Relaxed crystal structures

ThGe2N4 (I-4), relaxed in r2SCAN:
{"group": "I-4", "cell": {"a": 5.36, "c": 6.862}, "sites": [["Th", "2b", 0, 0, 0.5], ["Ge", "2a", 0, 0, 0], ["Ge", "2c", 0, 0.5, 0.25], ["N", "8g", 0.1755, 0.2383, 0.1405]]}

ThGeP2N6 (P1), relaxed in r2SCAN:
{"group": "P1", "cell": {"a": 4.896, "b": 4.807, "c": 5.209, "alpha": 97.71, "beta": 105.75, "gamma": 97.59}, "sites": [["Th", "1a", 0, 0, 0], ["Ge", "1a", 0.7592, 0.5112, 0.4228], ["P", "1a", 0.3443, 0.8159, 0.561], ["P", "1a", 0.4895, 0.384, 0.8352], ["N", "1a", 0.5277, 0.2655, 0.1183], ["N", "1a", 0.0817, 0.6195, 0.3157], ["N", "1a", 0.2426, 0.1263, 0.6189], ["N", "1a", 0.6491, 0.8541, 0.5017], ["N", "1a", 0.7966, 0.4175, 0.7661], ["N", "1a", 0.3795, 0.6914, 0.8469]]}

ThGe2O6 (R32), relaxed in r2SCAN:
{"group": "R32", "cell": {"a": 5.268, "c": 12.804}, "sites": [["Th", "3a", 0, 0, 0], ["Ge", "6c", 0, 0, 0.2492], ["O", "9d", 0.4412, 0, 0], ["O", "9e", 0.5556, 0, 0.5]]}

ThGe2O6 (R32), relaxed in PBEsol:
{"group": "R32", "cell": {"a": 5.275, "c": 12.775}, "sites": [["Th", "3a", 0, 0, 0], ["Ge", "6c", 0, 0, 0.2492], ["O", "9d", 0.4364, 0, 0], ["O", "9e", 0.5615, 0, 0.5]]}

ThGeMoO7 (R3m), relaxed in r2SCAN:
{"group": "R3m", "cell": {"a": 6.179, "c": 21.835}, "sites": [["Th", "3a", 0, 0, 0], ["Ge", "3a", 0, 0, 0.4025], ["Mo", "3a", 0, 0, 0.5682], ["O", "3a", 0, 0, 0.4859], ["O", "9b", 0.154, 0.846, 0.5954], ["O", "9b", 0.1784, 0.8216, 0.0482]]}

ThGeTeO7 (R3m), no spin, relaxed in r2SCAN:
{"group": "R3m", "cell": {"a": 6.196, "c": 21.728}, "sites": [["Th", "3a", 0, 0, 0], ["Ge", "3a", 0, 0, 0.402], ["Te", "3a", 0, 0, 0.5696], ["O", "3a", 0, 0, 0.4862], ["O", "9b", 0.1605, 0.8395, 0.5941], ["O", "9b", 0.1785, 0.8215, 0.0486]]}

ThGeO4 (P-43m), relaxed in r2SCAN:
{"group": "P-43m", "cell": {"a": 4.532}, "sites": [["Th", "1a", 0, 0, 0], ["Ge", "1b", 0.5, 0.5, 0.5], ["O", "4e", 0.278, 0.278, 0.278]]}

ThGeO4 (F-43m), no spin, relaxed in r2SCAN:
{"group": "F-43m", "cell": {"a": 9.029}, "sites": [["Th", "4a", 0, 0, 0], ["Ge", "4c", 0.25, 0.25, 0.25], ["O", "16e", 0.1384, 0.1384, 0.1384]]}

CrThGeO7 (R3m), relaxed in r2SCAN:
{"group": "R3m", "cell": {"a": 6.112, "c": 21.192}, "sites": [["Th", "3a", 0, 0, 0], ["Ge", "3a", 0, 0, 0.4066], ["Cr", "3a", 0, 0, 0.5711], ["O", "3a", 0, 0, 0.4923], ["O", "9b", 0.145, 0.855, 0.5965], ["O", "9b", 0.1772, 0.8228, 0.0513]]}

ThGeWO7 (R3m), relaxed in r2SCAN:
{"group": "R3m", "cell": {"a": 6.186, "c": 21.865}, "sites": [["Th", "3a", 0, 0, 0], ["Ge", "3a", 0, 0, 0.4021], ["W", "3a", 0, 0, 0.568], ["O", "3a", 0, 0, 0.4856], ["O", "9b", 0.1548, 0.8452, 0.5955], ["O", "9b", 0.1784, 0.8216, 0.0483]]}

ThGeO4 (Cmcm), relaxed in r2SCAN:
{"group": "Cmcm", "cell": {"a": 5.721, "b": 7.684, "c": 7.986}, "sites": [["Th", "4a", 0, 0, 0], ["Ge", "4c", 0, 0.3924, 0.25], ["O", "8f", 0, 0.2907, 0.0544], ["O", "8g", 0.2687, 0.5039, 0.25]]}

ThGeO4 (Ama2), no spin, relaxed in r2SCAN:
{"group": "Ama2", "cell": {"a": 8.209, "b": 7.493, "c": 5.427}, "sites": [["Th", "4a", 0, 0, 0.01], ["Ge", "4b", 0.25, 0.3929, -0.0448], ["O", "8c", 0.0658, 0.292, 0.8657], ["O", "4b", 0.25, 0.4559, 0.2629], ["O", "4b", 0.25, 0.5619, 0.7252]]}
